Relaxed structures from a DFT study of these cases:
- MoCl5 adsorbed on a full inhibitor layer of 1-hexyne (bound by BuCCH → C6H9* + ½ H2; 5.9 per nm²) on bare Mo(110)
- the reaction MoCl5 → MoCl4* + Cl* at a full inhibitor layer of 1-hexyne (bound by BuCCH → C6H9* + ½ H2; 5.9 per nm²) on bare Mo(110)
- MoCl5 adsorbed on a full inhibitor layer of 1-hexyne (bound by BuCCH → C6H9* + ½ H2; 5.9 per nm²), less one molecule per cell, on bare Mo(110)
- the reaction MoCl5 → MoCl4* + Cl* at a full inhibitor layer of 1-hexyne (bound by BuCCH → C6H9* + ½ H2; 5.9 per nm²), less one molecule per cell, on bare Mo(110)
- the reaction MoCl5 → MoCl5* (between the inhibitors) at a full inhibitor layer of 1-hexyne (bound by BuCCH → C6H9* + ½ H2; 5.9 per nm²), less one molecule per cell, on bare Mo(110)

They can include metastable forms and reference structures, such as a clean host or a free molecule. Learned potentials proposed many of the starting structures, and made any amorphous part.

A slab (C48Cl5H72Mo89, net moment 1.7 μB), relaxed in r2SCAN+rVV10 with the first 44 atoms held:
214
Lattice="12.9631 0 0 -6.1003 11.8623 0 0 0 30" pbc="T T F"
Mo 6.482 0 6
Mo 9.15 0.539 6
Mo 11.819 1.078 6
Mo 1.525 1.618 6
Mo 4.194 2.157 6
Mo 6.863 2.696 6
Mo 9.532 3.235 6
Mo -0.762 3.774 6
Mo 1.906 4.314 6
Mo 4.575 4.853 6
Mo 7.244 5.392 6
Mo -3.05 5.931 6
Mo -0.381 6.47 6
Mo 2.288 7.01 6
Mo 4.957 7.549 6
Mo 7.625 8.088 6
Mo -2.669 8.627 6
Mo 0 9.166 6
Mo 2.669 9.706 6
Mo 5.338 10.245 6
Mo -4.957 10.784 6
Mo -2.288 11.323 6
Mo 0 0 8.223
Mo 2.669 0.539 8.223
Mo 5.338 1.078 8.223
Mo 8.007 1.618 8.223
Mo 10.676 2.157 8.223
Mo 0.381 2.696 8.223
Mo 3.05 3.235 8.223
Mo 5.719 3.774 8.223
Mo 8.388 4.314 8.223
Mo -1.906 4.853 8.223
Mo 0.763 5.392 8.223
Mo 3.431 5.931 8.223
Mo 6.1 6.47 8.223
Mo 8.769 7.01 8.223
Mo -1.525 7.549 8.223
Mo 1.144 8.088 8.223
Mo 3.813 8.627 8.223
Mo 6.482 9.166 8.223
Mo -3.813 9.706 8.223
Mo -1.144 10.245 8.223
Mo 1.525 10.784 8.223
Mo 4.194 11.323 8.223
Mo 6.458 0.014 10.425
Mo 11.813 1.089 10.41
Mo 4.187 2.177 10.434
Mo 9.519 3.237 10.43
Mo 1.9 4.329 10.432
Mo 7.249 5.39 10.376
Mo -0.36 6.455 10.432
Mo 4.972 7.541 10.419
Mo -2.659 8.603 10.415
Mo 2.674 9.715 10.396
Mo -4.952 10.764 10.425
Mo 9.16 0.557 10.542
Mo 1.508 1.598 10.462
Mo 6.856 2.673 10.478
Mo -0.792 3.764 10.493
Mo 4.561 4.863 10.46
Mo -3.031 5.924 10.464
Mo 2.311 7.028 10.495
Mo 7.63 8.094 10.472
Mo 0.032 9.176 10.466
Mo 5.334 10.241 10.548
Mo -2.294 11.331 10.517
Mo 0.004 0.032 12.636
Mo 2.646 0.52 12.631
Mo 0.404 2.806 12.641
Mo 3.015 3.183 12.58
Mo 5.792 3.896 12.6
Mo 8.38 4.292 12.617
Mo 0.8 5.402 12.588
Mo 6.131 6.468 12.625
Mo 8.703 6.884 12.604
Mo -1.462 7.573 12.581
Mo 1.161 8.041 12.63
Mo 1.524 10.798 12.618
Mo 7.894 1.638 12.726
Mo -1.903 5.003 12.677
Mo 3.454 5.819 12.686
Mo 3.83 8.568 12.719
Mo -1.164 10.206 12.664
Mo 10.61 2.23 12.803
Mo 6.502 9.097 12.779
Mo -3.743 9.596 12.763
Mo 4.23 11.387 12.759
Mo 5.253 1.189 12.863
C -0.579 1.681 13.931
C -3.046 8.114 13.949
C 3.132 10.229 13.948
C -0.159 11.304 13.941
C 4.576 2.733 14.002
C 7.518 10.295 13.971
C 9.246 2.901 14.111
C 5.124 7.824 14.067
C 4.222 4.067 14.202
C -2.67 6.802 14.233
C 2.203 9.227 14.165
C -4.484 11.262 14.184
C 6.914 0.364 14.306
C 11.464 0.699 14.286
C 8.065 3.352 14.537
C 6.316 7.453 14.555
H 1.166 5.32 15.033
H 3.387 5.803 15.184
H 2.886 0.713 15.344
H 1.152 7.756 15.348
H 1.878 2.942 15.4
C 3.974 4.894 15.436
H -2.07 5.158 15.5
C 1.621 8.746 15.474
C -4.025 11.843 15.498
C -2.607 6.115 15.569
C 11.208 0.35 15.744
C 7.425 0.388 15.736
H 6.752 4.535 15.654
H 8.025 7.931 15.681
H 0.796 9.422 15.737
H 6.457 2.837 15.804
C 7.266 3.577 15.77
H -0.124 4.363 15.787
H 4.923 5.287 15.814
C 7.064 7.429 15.842
H 2.014 11.4 15.805
H 1.235 0.546 15.917
H 8.044 1.262 15.92
C 0.879 4.762 15.948
H 9.335 5.855 15.863
H 4.114 11.778 15.85
H 5.815 11.413 16.011
H 7.327 6.387 16.062
H -2.651 10.296 16.053
C 1.865 3.646 16.244
H 10.756 2.366 16.34
H -0.956 7.241 16.395
H 3.418 7.969 16.389
H -4.325 9.979 16.488
C -3.555 10.76 16.463
C 3.272 4.128 16.557
C 2.636 8.701 16.612
H -0.328 11.183 16.604
C 11.373 1.53 16.695
H -0.553 1.885 16.664
C -1.992 6.994 16.658
H -2.538 7.945 16.674
H 3.144 9.674 16.656
C 6.373 0.211 16.83
H 5.67 1.053 16.839
H 3.904 3.271 16.818
H 0.842 5.494 16.759
H 6.062 9.056 16.852
H 1.504 3.077 17.109
C 8.017 3.581 17.101
H 8.828 4.316 17.073
C 6.37 8.024 17.064
H 8.5 2.615 17.276
H 5.455 7.462 17.285
H 3.253 4.775 17.439
H 3.543 0.217 17.84
C 1.972 8.399 17.95
C -3.309 11.285 17.872
H 6.579 4.873 18.048
H -1.433 5.436 18.04
C -2.055 6.339 18.031
H 1.705 7.337 17.999
H 8.205 8.558 18.049
H 1.03 8.957 18.009
H 1.146 0.838 18.092
H 9.933 0.878 18.149
C 10.988 1.177 18.125
H 1.808 11.247 18.069
C 7.045 0.047 18.194
H 6.235 3.178 18.24
C 7.056 3.904 18.238
H -3.083 6.004 18.213
C 7.298 7.984 18.277
H 7.629 6.95 18.436
H 11.558 0.3 18.451
H 7.45 1.011 18.519
H -2.868 10.479 18.468
H -5.357 11.034 18.519
C -4.569 11.79 18.56
H 10.657 3.216 18.783
H -0.604 7.621 19.011
H -0.379 10.381 18.979
C 11.228 2.334 19.085
H -0.679 2.612 19.112
H 3.795 8.214 19.097
C 2.851 8.755 19.137
C -1.631 7.277 19.151
H -2.279 8.157 19.185
H 3.073 9.826 19.157
C 0.04 11.345 19.279
H 6.212 9.493 19.402
H 5.306 0.15 19.497
H 1.714 0.171 19.607
C 7.718 3.924 19.606
Cl 1.05 5.066 19.62
C 6.658 8.506 19.555
Cl 3.871 2.355 19.692
H 8.522 4.665 19.651
H 8.158 2.953 19.848
Cl 4.282 5.569 19.762
H 5.872 7.834 19.9
H 10.938 2.08 20.105
H -1.682 6.784 20.122
H 2.37 8.49 20.08
H 0.594 11.193 20.207
H 6.991 4.171 20.38
H 7.395 8.596 20.355
Mo 2.731 4.017 20.73
Cl 1.207 2.453 21.568
Cl 3.326 4.693 22.778

A slab (C48H72Mo88), relaxed in r2SCAN+rVV10 with the first 44 atoms held:
208
Lattice="12.9631 0 0 -6.1003 11.8623 0 0 0 27.5" pbc="T T F"
Mo 6.482 0 6
Mo 9.15 0.539 6
Mo 11.819 1.078 6
Mo 1.525 1.618 6
Mo 4.194 2.157 6
Mo 6.863 2.696 6
Mo 9.532 3.235 6
Mo -0.762 3.774 6
Mo 1.906 4.314 6
Mo 4.575 4.853 6
Mo 7.244 5.392 6
Mo -3.05 5.931 6
Mo -0.381 6.47 6
Mo 2.288 7.01 6
Mo 4.957 7.549 6
Mo 7.625 8.088 6
Mo -2.669 8.627 6
Mo 0 9.166 6
Mo 2.669 9.706 6
Mo 5.338 10.245 6
Mo -4.957 10.784 6
Mo -2.288 11.323 6
Mo 0 0 8.223
Mo 2.669 0.539 8.223
Mo 5.338 1.078 8.223
Mo 8.007 1.618 8.223
Mo 10.676 2.157 8.223
Mo 0.381 2.696 8.223
Mo 3.05 3.235 8.223
Mo 5.719 3.774 8.223
Mo 8.388 4.314 8.223
Mo -1.906 4.853 8.223
Mo 0.763 5.392 8.223
Mo 3.431 5.931 8.223
Mo 6.1 6.47 8.223
Mo 8.769 7.01 8.223
Mo -1.525 7.549 8.223
Mo 1.144 8.088 8.223
Mo 3.813 8.627 8.223
Mo 6.482 9.166 8.223
Mo -3.813 9.706 8.223
Mo -1.144 10.245 8.223
Mo 1.525 10.784 8.223
Mo 4.194 11.323 8.223
Mo 6.459 0.012 10.425
Mo 11.815 1.09 10.411
Mo 4.19 2.177 10.434
Mo 9.518 3.237 10.432
Mo 1.899 4.33 10.43
Mo 7.247 5.387 10.377
Mo -0.362 6.455 10.427
Mo 4.972 7.542 10.42
Mo -2.661 8.603 10.416
Mo 2.675 9.713 10.397
Mo -4.952 10.763 10.428
Mo 9.163 0.556 10.543
Mo 1.508 1.6 10.466
Mo 6.857 2.67 10.479
Mo -0.794 3.759 10.494
Mo 4.561 4.861 10.458
Mo -3.033 5.922 10.463
Mo 2.312 7.034 10.487
Mo 7.631 8.096 10.472
Mo 0.032 9.178 10.462
Mo -2.295 11.33 10.514
Mo 5.334 10.241 10.55
Mo 0.007 0.036 12.64
Mo 2.648 0.524 12.626
Mo 3.016 3.191 12.591
Mo 5.779 3.891 12.61
Mo 8.377 4.292 12.617
Mo 0.801 5.406 12.559
Mo 6.127 6.456 12.615
Mo 8.705 6.88 12.607
Mo -1.459 7.575 12.577
Mo 1.16 8.033 12.626
Mo 1.529 10.795 12.619
Mo 7.891 1.641 12.729
Mo 0.408 2.819 12.655
Mo -1.896 5.002 12.681
Mo 3.447 5.819 12.684
Mo 3.828 8.567 12.724
Mo -1.159 10.207 12.66
Mo 10.609 2.23 12.809
Mo 6.507 9.093 12.786
Mo -3.736 9.594 12.77
Mo 4.235 11.382 12.755
Mo 5.255 1.181 12.863
C -0.578 1.682 13.935
C -0.155 11.297 13.948
C 4.572 2.711 14.015
C -3.043 8.104 13.954
C 3.137 10.227 13.959
C 7.519 10.296 13.972
C 9.245 2.905 14.114
C 5.127 7.808 14.059
C 4.219 4.044 14.234
C -2.663 6.786 14.225
C 2.194 9.233 14.158
C -4.476 11.262 14.183
C 6.928 0.354 14.304
C 11.464 0.695 14.283
C 8.047 3.341 14.522
C 6.345 7.458 14.517
H 3.322 5.676 15.32
H 1 7.814 15.251
H 2.865 0.719 15.361
C 1.566 8.743 15.439
H 1.918 2.945 15.457
C 3.986 4.815 15.513
H -2.005 5.168 15.498
C -4.034 11.837 15.508
H 6.727 4.517 15.643
H 1.132 5.336 15.65
C -2.581 6.104 15.565
C 11.217 0.342 15.741
C 7.457 0.374 15.728
H 8.049 7.92 15.669
H 0.808 9.476 15.747
H 6.446 2.816 15.793
C 7.248 3.563 15.758
H 4.929 5.261 15.846
C 7.081 7.425 15.811
H 2.036 11.377 15.799
H 1.214 0.523 15.925
H 8.09 1.242 15.897
H 9.369 5.805 15.853
H 4.116 11.786 15.856
H 7.33 6.38 16.038
H -2.646 10.3 16.04
H 5.813 11.392 15.998
H -0.058 4.189 16.246
H 10.806 2.363 16.342
H 3.261 7.713 16.272
C 1.978 3.478 16.414
C 0.941 4.59 16.431
H -0.967 7.263 16.413
H -4.305 9.97 16.513
C -3.544 10.76 16.467
H -0.509 1.857 16.642
C 3.406 3.961 16.644
C 2.56 8.502 16.567
H -0.302 11.21 16.642
C 11.412 1.517 16.691
C -2.004 7.002 16.658
H -2.565 7.944 16.655
H 3.168 9.405 16.707
C 6.417 0.233 16.836
H 5.725 1.085 16.827
H 4.067 3.096 16.778
H 6.104 9.07 16.81
C 6.365 8.025 17.017
C 8.001 3.579 17.087
H 8.764 4.363 17.075
H 8.544 2.641 17.237
H 1.731 2.742 17.187
H 5.419 7.496 17.183
H 0.933 5.105 17.396
H 3.449 4.543 17.574
H 1.225 7.251 17.682
H 3.545 0.262 17.802
C 1.85 8.131 17.86
C -3.263 11.291 17.867
C -2.083 6.36 18.037
H 1.083 0.7 18.114
C 11.047 1.178 18.129
H 6.495 4.754 18.076
H -1.451 5.465 18.063
H 8.148 8.521 18.113
H 1.161 8.939 18.133
C 7.091 0.11 18.199
H 9.99 0.89 18.175
C 7.041 3.817 18.248
H 9.854 6.013 18.203
H 1.728 11.161 18.154
H 6.282 3.026 18.254
C 7.237 7.929 18.265
H 7.664 1.02 18.401
H 7.575 6.892 18.386
H -2.756 10.511 18.445
H 11.614 0.298 18.453
C -4.516 11.731 18.614
H -5.233 10.909 18.68
H 10.736 3.222 18.776
H 3.472 7.024 18.771
H -0.673 7.675 19.037
C 2.807 7.859 19.009
C 11.311 2.342 19.075
H -0.595 2.62 19.061
C -1.694 7.31 19.161
H -2.356 8.18 19.177
H 3.436 8.731 19.208
H -0.522 10.785 19.202
C 0.026 11.719 19.348
H 5.389 0.659 19.43
H 6.115 9.384 19.422
C 6.531 8.379 19.535
H 1.817 0.191 19.631
C 7.741 3.868 19.599
H 8.484 4.669 19.628
H 8.266 2.931 19.803
H 5.702 7.71 19.779
H 2.275 7.612 19.929
H 11.042 2.101 20.106
H -1.759 6.823 20.137
H 0.554 11.653 20.302
H 7.033 4.038 20.412
H 7.212 8.394 20.389

A slab (C48H72Mo88), relaxed in r2SCAN+rVV10 with the first 44 atoms held:
208
Lattice="12.9631 0 0 -6.1003 11.8623 0 0 0 27.5" pbc="T T F"
Mo 6.482 0 6
Mo 9.15 0.539 6
Mo 11.819 1.078 6
Mo 1.525 1.618 6
Mo 4.194 2.157 6
Mo 6.863 2.696 6
Mo 9.532 3.235 6
Mo -0.762 3.774 6
Mo 1.906 4.314 6
Mo 4.575 4.853 6
Mo 7.244 5.392 6
Mo -3.05 5.931 6
Mo -0.381 6.47 6
Mo 2.288 7.01 6
Mo 4.957 7.549 6
Mo 7.625 8.088 6
Mo -2.669 8.627 6
Mo 0 9.166 6
Mo 2.669 9.706 6
Mo 5.338 10.245 6
Mo -4.957 10.784 6
Mo -2.288 11.323 6
Mo 0 0 8.223
Mo 2.669 0.539 8.223
Mo 5.338 1.078 8.223
Mo 8.007 1.618 8.223
Mo 10.676 2.157 8.223
Mo 0.381 2.696 8.223
Mo 3.05 3.235 8.223
Mo 5.719 3.774 8.223
Mo 8.388 4.314 8.223
Mo -1.906 4.853 8.223
Mo 0.763 5.392 8.223
Mo 3.431 5.931 8.223
Mo 6.1 6.47 8.223
Mo 8.769 7.01 8.223
Mo -1.525 7.549 8.223
Mo 1.144 8.088 8.223
Mo 3.813 8.627 8.223
Mo 6.482 9.166 8.223
Mo -3.813 9.706 8.223
Mo -1.144 10.245 8.223
Mo 1.525 10.784 8.223
Mo 4.194 11.323 8.223
Mo 6.461 0.011 10.425
Mo 11.813 1.091 10.414
Mo 4.19 2.175 10.427
Mo 9.52 3.238 10.433
Mo 1.899 4.329 10.428
Mo 7.25 5.388 10.377
Mo -0.363 6.455 10.424
Mo 4.971 7.541 10.422
Mo -2.662 8.605 10.415
Mo 2.676 9.713 10.399
Mo -4.954 10.764 10.428
Mo 9.162 0.555 10.545
Mo 1.504 1.597 10.464
Mo 6.857 2.671 10.476
Mo -0.794 3.758 10.496
Mo 4.562 4.861 10.458
Mo -3.032 5.924 10.461
Mo 2.314 7.033 10.49
Mo 7.631 8.096 10.473
Mo 0.034 9.178 10.462
Mo -2.295 11.329 10.514
Mo 5.332 10.241 10.553
Mo 0 0.044 12.642
Mo 2.643 0.523 12.626
Mo 3.01 3.178 12.572
Mo 5.787 3.891 12.611
Mo 8.384 4.297 12.61
Mo 0.799 5.405 12.554
Mo 6.129 6.457 12.613
Mo 8.711 6.883 12.612
Mo -1.461 7.578 12.571
Mo 1.16 8.029 12.628
Mo 1.528 10.795 12.623
Mo 7.888 1.642 12.73
Mo 0.406 2.823 12.667
Mo -1.888 5.004 12.687
Mo 3.445 5.811 12.692
Mo 3.829 8.566 12.731
Mo -1.16 10.206 12.661
Mo 10.603 2.232 12.818
Mo 6.507 9.097 12.785
Mo -3.739 9.6 12.773
Mo 4.231 11.382 12.758
Mo 5.255 1.177 12.85
C -0.581 1.686 13.947
C -0.159 11.299 13.949
C 4.56 2.703 13.992
C -3.039 8.113 13.959
C 3.131 10.225 13.963
C 7.515 10.301 13.974
C 9.232 2.913 14.12
C 5.133 7.809 14.063
C 4.216 4.043 14.198
C -2.651 6.799 14.231
C 2.19 9.229 14.166
C -4.485 11.273 14.187
C 6.919 0.361 14.306
C 11.462 0.697 14.289
C 8.031 3.353 14.514
C 6.349 7.446 14.516
H 3.373 5.74 15.232
H 1.02 7.801 15.279
H 2.865 0.716 15.372
C 1.543 8.759 15.447
C 3.871 4.777 15.464
H -1.795 5.278 15.504
C -4.056 11.857 15.513
H 6.678 4.547 15.574
C -2.501 6.121 15.569
C 11.208 0.323 15.74
C 7.426 0.4 15.738
C 7.203 3.6 15.728
H 8.019 8 15.67
H 0.749 9.475 15.696
H 6.406 2.849 15.766
H 2.058 3.675 15.797
H 9.5 5.68 15.844
C 7.096 7.424 15.803
H 2 11.402 15.836
H 4.122 11.728 15.831
H 1.199 0.573 15.904
H 8.058 1.27 15.905
H 4.783 5.056 16.007
H 7.432 6.397 15.995
H 5.828 11.395 15.999
H -2.72 10.29 16.097
H 10.726 2.324 16.363
C 2.953 3.961 16.367
H -1.147 7.604 16.367
H 3.202 7.794 16.436
H -4.401 10.004 16.517
C -3.62 10.775 16.494
H 3.463 3.025 16.63
C 2.495 8.609 16.628
C 11.334 1.483 16.721
H -0.595 1.847 16.738
C -2.062 7.083 16.672
H 3.104 9.518 16.717
H -0.336 11.24 16.653
C 6.362 0.281 16.829
H 5.656 1.119 16.771
H -2.83 7.859 16.771
H 5.981 8.953 16.84
C 6.338 7.932 17.024
C 7.918 3.658 17.077
H 8.675 4.447 17.069
H 5.443 7.318 17.183
H 8.462 2.728 17.268
H 2.095 5.67 17.323
C 2.553 4.721 17.621
H 1.112 7.463 17.813
H 3.444 0.265 17.86
H 0.68 3.688 17.93
C 1.727 8.364 17.92
C -3.374 11.299 17.903
H 6.391 4.864 17.991
H -0.968 5.744 17.956
C -1.856 6.386 18.011
H 0.982 0.73 18.101
H 9.832 0.784 18.078
C 10.887 1.08 18.12
H 8.059 8.585 18.135
H 1.018 9.188 18.07
C 7.005 0.22 18.212
H 6.156 3.141 18.2
C 6.922 3.926 18.201
H 3.453 4.98 18.193
H -2.7 5.712 18.201
H 1.668 11.294 18.208
C 7.22 7.893 18.268
H 11.437 0.185 18.434
H 7.545 1.153 18.4
H 7.669 6.895 18.358
C 1.583 3.939 18.494
H -2.891 10.512 18.493
H -5.375 10.936 18.649
C -4.645 11.75 18.612
H 2.029 3.002 18.836
H 10.574 3.104 18.831
H 3.316 7.39 19.02
H -0.919 8.08 18.997
C 11.074 2.185 19.149
C 2.631 8.234 19.135
C -1.728 7.367 19.17
H -0.609 10.887 19.204
H -0.83 2.418 19.285
H -2.652 7.939 19.291
H 3.238 9.133 19.267
C -0.077 11.831 19.345
H 5.271 0.761 19.402
H 1.28 4.51 19.375
C 6.47 8.229 19.549
H 5.982 9.204 19.474
H 1.657 0.201 19.639
C 7.58 4.005 19.572
H 8.336 4.795 19.6
H 8.081 3.066 19.821
H 5.691 7.49 19.751
H 10.668 1.903 20.123
H -1.527 6.854 20.113
H 2.057 8.078 20.05
H 0.434 11.787 20.309
H 6.851 4.214 20.356
H 7.139 8.255 20.411

A slab (C48H72Mo88), relaxed in r2SCAN+rVV10 with the first 44 atoms held:
208
Lattice="12.9631 0 0 -6.1003 11.8623 0 0 0 27.5" pbc="T T F"
Mo 6.482 0 6
Mo 9.15 0.539 6
Mo 11.819 1.078 6
Mo 1.525 1.618 6
Mo 4.194 2.157 6
Mo 6.863 2.696 6
Mo 9.532 3.235 6
Mo -0.762 3.774 6
Mo 1.906 4.314 6
Mo 4.575 4.853 6
Mo 7.244 5.392 6
Mo -3.05 5.931 6
Mo -0.381 6.47 6
Mo 2.288 7.01 6
Mo 4.957 7.549 6
Mo 7.625 8.088 6
Mo -2.669 8.627 6
Mo 0 9.166 6
Mo 2.669 9.706 6
Mo 5.338 10.245 6
Mo -4.957 10.784 6
Mo -2.288 11.323 6
Mo 0 0 8.223
Mo 2.669 0.539 8.223
Mo 5.338 1.078 8.223
Mo 8.007 1.618 8.223
Mo 10.676 2.157 8.223
Mo 0.381 2.696 8.223
Mo 3.05 3.235 8.223
Mo 5.719 3.774 8.223
Mo 8.388 4.314 8.223
Mo -1.906 4.853 8.223
Mo 0.763 5.392 8.223
Mo 3.431 5.931 8.223
Mo 6.1 6.47 8.223
Mo 8.769 7.01 8.223
Mo -1.525 7.549 8.223
Mo 1.144 8.088 8.223
Mo 3.813 8.627 8.223
Mo 6.482 9.166 8.223
Mo -3.813 9.706 8.223
Mo -1.144 10.245 8.223
Mo 1.525 10.784 8.223
Mo 4.194 11.323 8.223
Mo 6.458 0.014 10.426
Mo 11.815 1.09 10.41
Mo 4.189 2.178 10.436
Mo 9.519 3.237 10.432
Mo 1.899 4.329 10.429
Mo 7.248 5.389 10.377
Mo -0.363 6.453 10.429
Mo 4.971 7.542 10.422
Mo -2.66 8.603 10.42
Mo 2.674 9.714 10.396
Mo -4.95 10.763 10.427
Mo 9.162 0.555 10.541
Mo 1.507 1.599 10.464
Mo 6.856 2.672 10.48
Mo -0.795 3.757 10.494
Mo 4.562 4.862 10.458
Mo -3.032 5.921 10.462
Mo 2.314 7.034 10.488
Mo 7.632 8.095 10.472
Mo 0.033 9.178 10.463
Mo 5.334 10.241 10.548
Mo -2.294 11.331 10.515
Mo 0.005 0.04 12.637
Mo 2.647 0.525 12.626
Mo 3.01 3.185 12.586
Mo 5.783 3.889 12.606
Mo 8.379 4.291 12.617
Mo 0.798 5.402 12.556
Mo 6.131 6.459 12.618
Mo 8.704 6.881 12.607
Mo -1.459 7.574 12.582
Mo 1.159 8.033 12.625
Mo 1.527 10.8 12.618
Mo 7.89 1.641 12.731
Mo 0.405 2.816 12.659
Mo -1.896 5.002 12.685
Mo 3.444 5.815 12.687
Mo 3.832 8.57 12.723
Mo -1.159 10.209 12.659
Mo 4.231 11.381 12.748
Mo 10.611 2.225 12.81
Mo 6.515 9.102 12.78
Mo -3.731 9.593 12.778
Mo 5.25 1.19 12.871
C -0.58 1.678 13.946
C -0.158 11.301 13.948
C 4.562 2.73 14.023
C -3.044 8.095 13.96
C 3.133 10.228 13.956
C 7.522 10.304 13.973
C 9.249 2.903 14.115
C 5.143 7.831 14.053
C 4.211 4.07 14.206
C -2.664 6.774 14.222
C 2.189 9.235 14.153
C -4.48 11.276 14.185
C 6.925 0.357 14.306
C 11.465 0.684 14.278
C 8.053 3.337 14.524
C 6.356 7.473 14.517
H 3.58 5.918 15.119
H 0.981 7.803 15.212
H 2.854 0.74 15.365
C 4.018 4.942 15.418
C 1.542 8.733 15.419
C 2.049 0.002 15.51
H 1.446 3.576 15.453
H -2.121 5.084 15.462
H 6.775 4.55 15.64
C -2.61 6.068 15.552
C 11.212 0.278 15.72
C 7.446 0.374 15.734
H 8.043 7.947 15.696
H 0.775 9.458 15.722
H 6.43 2.86 15.788
C 7.259 3.577 15.759
H 4.999 5.208 15.825
H 1.364 5.297 15.755
C 7.066 7.467 15.828
H 2.014 11.37 15.812
H 4.123 11.689 15.807
H 1.194 0.561 15.909
H 8.087 1.236 15.903
H 9.322 5.856 15.853
H 5.827 11.337 15.954
H 7.294 6.426 16.093
H -2.703 10.298 16.056
C 1.654 4.339 16.214
H 3.271 7.754 16.247
H 10.748 2.262 16.407
C 3.142 4.37 16.532
H -0.85 6.906 16.486
H -4.368 10.02 16.54
C -3.586 10.788 16.483
H -2.279 7.922 16.583
C 2.516 8.482 16.562
H -0.345 11.243 16.624
C 11.361 1.409 16.727
H -0.567 1.766 16.726
C -1.933 6.884 16.654
H 6.08 9.155 16.737
C 6.394 0.248 16.834
H 5.726 1.119 16.828
H 3.495 3.362 16.782
H 3.066 9.409 16.774
C 6.318 8.114 16.989
C 8.001 3.571 17.094
H 8.794 4.324 17.085
H 5.357 7.607 17.133
H -0.254 4.026 17.199
H 8.502 2.613 17.257
C 0.807 4.082 17.448
H 3.299 4.99 17.425
H 1.282 7.051 17.568
H 3.568 0.257 17.8
C 1.788 7.994 17.805
H 1.087 3.137 17.922
C -3.28 11.323 17.876
C -2.253 6.335 18.039
H 9.904 0.652 18.104
H 1.128 0.814 18.104
C 10.953 0.969 18.126
H 6.532 4.813 18.054
H -1.943 5.286 18.103
H 8.074 8.592 18.137
H 0.992 8.706 18.057
C 7.054 0.092 18.201
H 6.245 3.096 18.243
C 7.036 3.855 18.241
H 0.94 4.872 18.195
H 9.622 6.34 18.166
H 1.65 11.107 18.157
C 7.13 8.051 18.278
H 11.529 0.08 18.408
H 7.669 0.973 18.405
H 7.412 7.009 18.472
H -2.813 10.525 18.463
C -4.508 11.833 18.618
H -5.262 11.046 18.702
H 3.483 7.067 18.786
H 10.601 2.965 18.897
C 2.702 7.8 19.004
H -0.522 7.073 19.12
H -1.889 8.186 19.106
C 11.142 2.056 19.176
C -1.611 7.13 19.167
H -0.609 10.837 19.208
H -0.767 2.321 19.281
H 3.198 8.737 19.272
H 6.01 9.61 19.291
C -0.023 11.748 19.349
H 5.375 0.719 19.427
C 6.389 8.604 19.487
H 1.843 0.3 19.629
C 7.719 3.891 19.601
H 8.509 4.647 19.624
H 5.531 7.978 19.739
H 8.183 2.929 19.831
H 2.151 7.45 19.879
H -1.923 6.758 20.145
H 10.778 1.74 20.155
H 0.502 11.663 20.302
H 7.012 4.121 20.399
H 7.036 8.655 20.365
